Relaxed surfaces of Ba2RuO3 (Immm)

Miller indices refer to the conventional cell with roughly a = 3.9 Å, b = 4.0 Å, c = 13.5 Å. A slab's termination, or an adsorbate's site, needn't be the most stable one. Unless it was free, the lattice is the bulk crystal's, which may come from another functional.

A (001) slab (8 Ba, 12 O and 4 Ru atoms), relaxed in r2SCAN:
24
Lattice="0.2121 5.5707 0 -5.5755 0 0 0 0 26.792" pbc="T T F"
O -0.022 0.036 6.682
O -2.703 2.82 6.687
Ba -2.84 0.054 6.755
Ba 0.052 2.838 6.756
O -1.337 1.387 8.748
O -4.02 4.174 8.748
Ru -2.678 2.78 8.754
Ru -5.36 5.566 8.753
Ba -5.421 2.733 10.763
Ba -2.529 5.518 10.763
O -2.652 2.745 10.858
O -5.334 5.53 10.861
O -5.444 2.749 13.436
O -2.552 5.535 13.434
Ba -2.637 2.735 13.532
Ba -5.32 5.522 13.532
Ru -2.79 0.002 15.541
O -4.131 1.395 15.547
Ru 0.104 2.787 15.541
O -1.238 4.18 15.546
Ba -0.062 0.064 17.538
Ba -2.744 2.85 17.538
O -2.816 0.044 17.61
O 0.078 2.831 17.608

A (001) slab with H added as an adsorbate (8 Ba, 1 H, 12 O and 4 Ru atoms, net moment 1 μB), relaxed in r2SCAN with the first 8 atoms held:
25
Lattice="0.2121 5.5707 0 -5.5755 0 0 0 0 26.792" pbc="T T F"
O -0.022 0.036 6.682
O -2.703 2.82 6.687
Ba -2.84 0.054 6.755
Ba 0.052 2.838 6.756
O -1.337 1.387 8.748
O -4.02 4.174 8.748
Ru -2.678 2.78 8.754
Ru -5.36 5.566 8.753
Ba -5.418 2.73 10.77
Ba -2.526 5.513 10.754
O -2.65 2.742 10.856
O -5.334 5.528 10.86
O -5.423 2.73 13.411
Ba -2.633 2.727 13.542
Ba -5.321 5.52 13.542
O -2.527 5.517 13.457
O -4.062 1.339 15.542
Ru -5.408 2.745 15.523
O -1.203 4.126 15.542
Ru -2.539 5.507 15.455
Ba -5.328 5.548 17.346
Ba -2.607 2.727 17.381
O -5.366 2.777 17.618
O -2.644 0.035 17.887
H -2.817 5.271 18.705
